Relaxed surfaces of IrAl2Re2 (I4/mmm)

Miller indices refer to the conventional cell with roughly a = 3.0 Å, c = 15.6 Å. A slab's termination, or an adsorbate's site, needn't be the most stable one. Unless it was free, the lattice is the bulk crystal's, which may come from another functional.

A (105) slab (12 Al, 6 Ir and 12 Re atoms), relaxed in PBEsol:
30
Lattice="2.9666 0 0 -1.4833 10.7779 0 0 0 25.3595" pbc="T T F"
Al 0 6.769 7.067
Al 0 2.589 7.265
Re 1.483 9.027 7.32
Re 1.483 0.299 7.381
Ir 1.483 4.72 7.41
Al 0 4.7 9.414
Re 1.483 6.914 9.447
Re 0 9.048 9.407
Al 0 0.521 9.51
Ir 1.483 2.595 9.479
Ir 1.483 0.56 11.617
Al 0 2.687 11.569
Re 1.483 4.898 11.603
Re 0 7.05 11.593
Al 1.483 9.237 11.63
Al 0 0.641 13.729
Ir 0 9.318 13.742
Re 1.483 2.828 13.766
Re 0 4.98 13.756
Al 1.483 7.191 13.791
Al 1.483 9.357 15.849
Re 0 2.964 15.913
Al 1.483 5.178 15.946
Ir 0 7.283 15.88
Re 1.483 0.83 15.952
Ir 0 5.158 17.949
Re 0 0.851 18.04
Re 0 9.579 17.978
Al 1.483 7.289 18.095
Al 1.483 3.109 18.292

A (001) slab (8 Al, 4 Ir and 8 Re atoms), relaxed in PBEsol:
20
Lattice="2.9666 0 0 0 5.9333 0 0 0 30.1606" pbc="T T F"
Ir 0 0 7.555
Al 1.483 1.569 8.737
Al 1.483 4.364 8.737
Re 0 0 10.372
Re 0 2.967 10.434
Re 1.483 1.463 11.949
Re 1.483 4.471 11.949
Al 0 0 13.587
Al 0 2.967 13.566
Ir 1.483 1.487 15.08
Ir 1.483 4.446 15.08
Al 0 0 16.573
Al 0 2.967 16.595
Re 1.483 1.463 18.212
Re 1.483 4.471 18.212
Re 0 2.967 19.727
Re 0 0 19.789
Al 1.483 1.569 21.424
Al 1.483 4.364 21.424
Ir 0 0 22.606

A (110) slab (12 Al, 6 Ir and 12 Re atoms), relaxed in PBEsol:
30
Lattice="4.1955 0 0 -2.0977 7.8203 0 0 0 25.0087" pbc="T T F"
Al 2.098 1.474 7.111
Al 0 6.346 7.111
Ir 0 0 7.292
Re 0 3.252 7.332
Re 2.098 4.568 7.332
Al 0 1.482 9.331
Al 2.098 6.338 9.331
Ir 2.098 0 9.362
Re 2.098 3.118 9.387
Re 0 4.703 9.387
Ir 0 0 11.448
Al 2.098 1.497 11.47
Re 0 3.11 11.453
Re 2.098 4.71 11.453
Al 0 6.323 11.47
Al 0 1.497 13.538
Al 2.098 6.323 13.538
Ir 2.098 0 13.561
Re 2.098 3.11 13.556
Re 0 4.71 13.556
Ir 0 0 15.647
Re 0 3.118 15.622
Re 2.098 4.703 15.622
Al 2.098 1.482 15.678
Al 0 6.338 15.678
Ir 2.098 0 17.717
Re 2.098 3.252 17.677
Re 0 4.568 17.677
Al 0 1.474 17.897
Al 2.098 6.346 17.897

A (107) slab (12 Al, 6 Ir and 12 Re atoms), relaxed in PBEsol with the first 12 atoms held:
30
Lattice="2.9666 0 0 -1.4833 12.9988 0 0 0 24.8324" pbc="T T F"
Re 0 9.901 10.433
Al 1.483 12.057 10.83
Ir 1.483 1.15 11.142
Al 0 3.243 11.454
Re 1.483 5.398 11.851
Re 0 7.532 12.218
Al 1.483 9.687 12.614
Ir 0 11.779 12.927
Al 0 0.873 13.239
Re 1.483 3.028 13.636
Re 0 5.162 14.003
Al 1.483 7.317 14.399
Al 0 4.077 7.357
Ir 1.483 6.029 7.706
Al 0 8.07 7.669
Re 1.483 10.166 8.339
Re 0 12.164 8.703
Al 0 1.356 8.956
Ir 1.483 3.434 9.324
Al 0 5.597 9.693
Re 1.483 7.781 10.087
Ir 0 9.413 14.684
Al 1.483 11.463 14.991
Re 1.483 0.689 15.471
Re 0 2.77 15.74
Al 1.483 4.952 16.348
Ir 0 7.025 16.385
Al 1.483 9.084 16.894
Re 0 11.363 17.124
Re 0 0.344 17.495
